Relaxed structures: I41/amd HfSiO4(110) on P63/mmc BaAgSb(10-10)

3 cells of HfSiO4(110) on 2 of BaAgSb(10-10), with [1-10] along [1-210]; the film is strained by +4.5% and +3.0% in the plane and −4.3% along its normal. The learned potential PET-MAD placed the film on the substrate, for up to three pairs of terminations. DFT then relaxed up to 6 Å on each side of the interface, with the rest of the substrate held and the rest of the film rigid, and the same atoms of each slab alone.

The interface (24 Ag, 24 Ba, 24 Hf, 96 O, 24 Sb and 24 Si atoms), relaxed in r2SCAN+rVV10:
216
Lattice="-9.6881 0 0 -4.8441 -9.2083 0 0 0 57.6" pbc="T T F"
Ag -7.264 -2.308 6.773
Ag -2.42 -2.308 6.773
Sb -9.686 -2.309 7.835
Sb -4.842 -2.309 7.835
Ba -7.265 -4.6 9.323
Ba -2.421 -4.6 9.323
Ba -7.262 -0.005 9.321
Ba -2.418 -0.005 9.321
Sb -9.685 -6.907 10.574
Sb -4.841 -6.907 10.574
Ag -9.687 -2.301 10.637
Ag -4.843 -2.301 10.637
Sb -7.266 -2.302 12.036
Sb -2.422 -2.302 12.036
Ag -12.105 -6.907 12.057
Ag -7.261 -6.907 12.057
Ba -9.688 -4.604 13.441
Ba -4.844 -4.604 13.441
Ba -4.844 0 13.441
Ba 0 0 13.441
Sb -12.11 -6.906 14.839
Sb -7.266 -6.906 14.839
Ag -7.266 -2.302 14.839
Ag -2.422 -2.302 14.839
Ag -9.688 -6.906 16.238
Ag -4.844 -6.906 16.238
Sb -9.688 -2.302 16.238
Sb -4.844 -2.302 16.238
Ba -7.266 -4.604 17.636
Ba -2.422 -4.604 17.636
Ba -7.266 0 17.636
Ba -2.422 0 17.636
Sb -9.688 -6.906 19.034
Sb -4.844 -6.906 19.034
Ag -9.688 -2.302 19.034
Ag -4.844 -2.302 19.034
Ag -12.11 -6.906 20.433
Ag -7.266 -6.906 20.433
Sb -7.266 -2.302 20.433
Sb -2.422 -2.302 20.433
Ba -9.688 -4.604 21.831
Ba -4.844 -4.604 21.831
Ba -4.844 0 21.831
Ba 0 0 21.831
Sb -12.11 -6.906 23.229
Sb -7.266 -6.906 23.229
Ag -7.266 -2.302 23.229
Ag -2.422 -2.302 23.229
Ag -9.688 -6.906 24.628
Ag -4.844 -6.906 24.628
Sb -9.688 -2.302 24.628
Sb -4.844 -2.302 24.628
Ba -7.266 -4.604 26.026
Ba -2.422 -4.604 26.026
Ba -7.266 0 26.026
Ba -2.422 0 26.026
Sb -9.688 -6.905 27.375
Sb -4.844 -6.908 27.408
Ag -9.674 -2.41 27.459
Ag -4.859 -2.193 27.46
Ag -12.03 -7.031 28.673
Ag -7.346 -6.784 28.671
Sb -7.267 -2.303 28.925
Sb -2.422 -2.303 28.918
Ba -4.897 -9.203 29.939
Ba -4.793 -4.611 29.934
Ba -9.734 -4.105 30.95
Ba -4.798 -0.513 30.965
Sb -12.001 -7.351 31.382
Sb -7.374 -6.472 31.38
Ag -4.845 -6.899 32.223
Ag -9.684 -6.909 32.756
O -11.567 -4.019 33.34
O -8.013 -3.531 33.304
O -6.501 -1.075 33.31
O -2.949 -0.612 33.334
O -6.274 -7.355 34.01
O -3.426 -6.466 34.006
Si -7.258 -2.303 34.073
Si -7.263 -8.574 34.321
Hf -12.168 -8.468 34.304
Si -12.111 -5.262 34.322
Hf -7.192 -5.339 34.294
Hf -2.416 -2.312 34.498
O -8.431 -7.633 35.027
O -10.96 -6.238 35.024
O -6.277 -3.376 34.952
O -8.241 -1.24 34.953
O -3.26 -4.158 35.259
O -1.569 -0.466 35.253
O -10.479 -2.795 35.647
O -4.039 -1.827 35.65
O -10.698 -8.869 35.691
O -13.672 -8.14 35.729
O -5.697 -5.685 35.729
O -8.679 -4.97 35.672
Hf -9.683 -6.922 36.506
Si -4.843 -6.914 36.455
Si -9.604 -3.885 36.498
Hf -4.875 -3.818 36.525
Hf -9.645 -0.805 36.522
Si -4.918 -0.742 36.504
O -5.766 -7.975 37.314
O -3.917 -5.858 37.317
O -8.744 -2.757 37.312
O -5.774 -1.874 37.315
O -8.867 -8.899 37.367
O -10.503 -4.938 37.355
O -11.238 -7.343 37.893
O -8.129 -6.489 37.891
O -6.387 -4.267 37.92
O -3.311 -3.405 37.913
O -1.524 -1.221 37.911
O -8.136 -0.358 37.92
Si -12.104 -8.452 38.736
Hf -7.261 -8.453 38.733
Hf -12.105 -5.384 38.733
Si -7.26 -5.383 38.736
Hf -7.261 -2.315 38.733
Si -2.416 -2.313 38.736
O -13.003 -7.366 39.567
O -6.361 -6.47 39.563
O -8.159 -4.297 39.567
O -11.205 -3.401 39.563
O -3.315 -1.227 39.567
O -6.361 -0.331 39.563
O -5.739 -8.9 40.122
O -8.783 -8.004 40.124
O -10.583 -5.831 40.122
O -3.939 -4.935 40.124
O -5.739 -2.761 40.122
O -8.783 -1.866 40.124
Si -9.684 -6.917 40.951
Hf -4.838 -6.915 40.955
Hf -9.682 -3.846 40.955
Si -4.84 -3.848 40.951
Si -9.684 -0.778 40.951
Hf -4.838 -0.776 40.955
O -13.648 -8.895 41.79
O -10.563 -8.01 41.788
O -8.804 -5.826 41.79
O -5.719 -4.94 41.788
O -3.96 -2.756 41.79
O -10.563 -1.871 41.788
O -6.382 -7.361 42.331
O -12.984 -6.474 42.334
O -11.226 -4.291 42.331
O -8.14 -3.405 42.334
O -6.382 -1.222 42.331
O -3.296 -0.336 42.334
Hf -12.105 -8.453 43.168
Si -7.26 -8.452 43.171
Si -12.104 -5.383 43.171
Hf -7.261 -5.384 43.168
Si -7.26 -2.313 43.171
Hf -2.417 -2.315 43.168
O -8.159 -7.366 44.002
O -11.205 -6.47 43.998
O -3.315 -4.297 44.002
O -6.361 -3.401 43.998
O -8.159 -1.227 44.002
O -1.517 -0.331 43.998
O -10.583 -8.9 44.557
O -13.627 -8.004 44.559
O -5.739 -5.831 44.557
O -8.783 -4.935 44.559
O -10.583 -2.761 44.557
O -3.939 -1.866 44.559
Hf -9.682 -6.915 45.39
Si -4.84 -6.917 45.386
Si -9.684 -3.848 45.386
Hf -4.838 -3.846 45.39
Hf -9.682 -0.776 45.39
Si -4.84 -0.778 45.386
O -8.818 -8.881 46.227
O -5.706 -8.022 46.227
O -3.974 -5.812 46.227
O -10.55 -4.953 46.227
O -8.818 -2.742 46.227
O -5.706 -1.883 46.227
O -11.234 -7.359 46.767
O -8.131 -6.474 46.769
O -6.39 -4.29 46.767
O -3.287 -3.405 46.769
O -1.546 -1.22 46.767
O -8.131 -0.335 46.769
Si -12.105 -8.451 47.603
Hf -7.262 -8.453 47.626
Hf -12.106 -5.384 47.626
Si -7.261 -5.382 47.603
Hf -7.262 -2.314 47.626
Si -2.417 -2.312 47.603
O -13.007 -7.35 48.435
O -6.36 -6.483 48.438
O -8.163 -4.28 48.435
O -11.204 -3.413 48.438
O -3.319 -1.211 48.435
O -6.36 -0.344 48.438
O -5.856 -9.004 49.05
O -8.673 -7.902 49.046
O -10.7 -5.934 49.05
O -3.829 -4.832 49.046
O -5.856 -2.865 49.05
O -8.673 -1.763 49.046
Hf -4.839 -6.915 49.736
Hf -9.683 -3.846 49.736
Hf -4.839 -0.776 49.736
Si -9.683 -6.916 49.983
Si -4.839 -3.846 49.983
Si -9.683 -0.777 49.983
O -13.96 -8.639 50.756
O -10.245 -8.261 50.761
O -9.115 -5.57 50.756
O -5.401 -5.192 50.761
O -4.271 -2.5 50.756
O -10.245 -2.123 50.761

The strained slab of I41/amd HfSiO4(110) alone (24 Hf, 96 O and 24 Si atoms), relaxed in r2SCAN+rVV10:
144
Lattice="-9.6881 0 0 -4.8441 -9.2083 0 0 0 30.72" pbc="T T F"
O -6.68 -7.111 6.679
O -12.684 -6.729 6.678
O -11.524 -4.042 6.679
O -7.84 -3.659 6.679
O -6.68 -0.972 6.679
O -2.996 -0.59 6.678
Si -7.26 -8.454 7.447
Si -12.104 -5.385 7.447
Si -7.26 -2.316 7.447
Hf -12.105 -8.455 7.683
Hf -7.261 -5.385 7.683
Hf -2.416 -2.316 7.683
O -8.274 -7.466 8.374
O -11.091 -6.375 8.374
O -3.43 -4.396 8.374
O -6.247 -3.305 8.375
O -8.274 -1.327 8.374
O -1.403 -0.236 8.375
O -10.583 -8.886 8.989
O -13.627 -8.023 8.989
O -5.739 -5.817 8.989
O -8.782 -4.954 8.989
O -10.583 -2.747 8.989
O -3.938 -1.884 8.989
Hf -9.682 -6.92 9.802
Si -4.839 -6.92 9.82
Si -9.683 -3.851 9.82
Hf -4.838 -3.85 9.802
Hf -9.682 -0.781 9.803
Si -4.839 -0.781 9.82
O -8.805 -8.901 10.653
O -5.716 -8.009 10.652
O -3.961 -5.832 10.653
O -10.56 -4.94 10.652
O -8.805 -2.762 10.653
O -5.716 -1.87 10.652
O -11.235 -7.351 11.192
O -8.131 -6.488 11.193
O -6.391 -4.282 11.192
O -3.287 -3.419 11.193
O -1.547 -1.212 11.192
O -8.131 -0.349 11.193
Si -12.104 -8.454 12.034
Hf -7.26 -8.456 12.031
Hf -12.104 -5.386 12.031
Si -7.26 -5.385 12.034
Hf -7.26 -2.317 12.031
Si -2.416 -2.315 12.034
O -13.002 -7.368 12.865
O -6.36 -6.473 12.862
O -8.158 -4.299 12.865
O -11.204 -3.403 12.862
O -3.314 -1.23 12.865
O -6.36 -0.334 12.862
O -5.738 -8.903 13.42
O -8.783 -8.007 13.422
O -10.582 -5.833 13.42
O -3.938 -4.937 13.422
O -5.738 -2.764 13.42
O -8.783 -1.868 13.422
Si -9.683 -6.919 14.249
Si -4.839 -3.85 14.249
Si -9.683 -0.781 14.249
Hf -4.837 -6.918 14.253
Hf -9.681 -3.848 14.253
Hf -4.837 -0.779 14.253
O -13.648 -8.898 15.088
O -10.563 -8.012 15.086
O -8.803 -5.828 15.088
O -5.719 -4.943 15.086
O -3.959 -2.759 15.088
O -10.563 -1.873 15.086
O -6.381 -7.363 15.629
O -12.984 -6.477 15.632
O -11.225 -4.293 15.629
O -8.139 -3.408 15.632
O -6.381 -1.224 15.629
O -3.295 -0.338 15.632
Hf -12.104 -8.456 16.466
Si -7.26 -8.454 16.469
Si -12.104 -5.385 16.469
Hf -7.26 -5.386 16.466
Si -7.26 -2.315 16.469
Hf -2.416 -2.317 16.466
O -8.158 -7.368 17.3
O -11.204 -6.473 17.297
O -3.314 -4.299 17.3
O -6.36 -3.403 17.297
O -8.158 -1.23 17.3
O -1.516 -0.334 17.297
O -10.582 -8.903 17.855
O -13.627 -8.007 17.857
O -5.738 -5.833 17.855
O -8.783 -4.937 17.857
O -10.582 -2.764 17.855
O -3.938 -1.868 17.857
Hf -9.681 -6.918 18.688
Si -4.839 -6.919 18.684
Si -9.683 -3.85 18.684
Hf -4.837 -3.848 18.688
Hf -9.681 -0.779 18.688
Si -4.839 -0.781 18.684
O -8.817 -8.884 19.526
O -5.705 -8.025 19.525
O -3.973 -5.814 19.526
O -10.549 -4.955 19.525
O -8.817 -2.745 19.526
O -5.705 -1.886 19.525
O -11.234 -7.362 20.065
O -8.131 -6.476 20.067
O -6.389 -4.292 20.065
O -3.287 -3.407 20.067
O -1.545 -1.223 20.065
O -8.131 -0.338 20.067
Si -12.104 -8.454 20.901
Hf -7.261 -8.456 20.924
Hf -12.105 -5.386 20.924
Si -7.26 -5.384 20.901
Hf -7.261 -2.317 20.924
Si -2.416 -2.315 20.901
O -13.006 -7.352 21.733
O -6.359 -6.485 21.736
O -8.162 -4.282 21.733
O -11.204 -3.416 21.736
O -3.318 -1.213 21.733
O -6.359 -0.346 21.736
O -5.855 -9.006 22.348
O -8.672 -7.904 22.344
O -10.699 -5.937 22.348
O -3.828 -4.835 22.344
O -5.855 -2.867 22.348
O -8.672 -1.765 22.344
Hf -4.838 -6.918 23.034
Hf -9.682 -3.848 23.034
Hf -4.838 -0.779 23.034
Si -9.683 -6.918 23.281
Si -4.838 -3.849 23.281
Si -9.683 -0.779 23.281
O -13.959 -8.642 24.054
O -10.244 -8.264 24.059
O -9.115 -5.572 24.054
O -5.4 -5.194 24.059
O -4.271 -2.503 24.054
O -10.244 -2.125 24.059
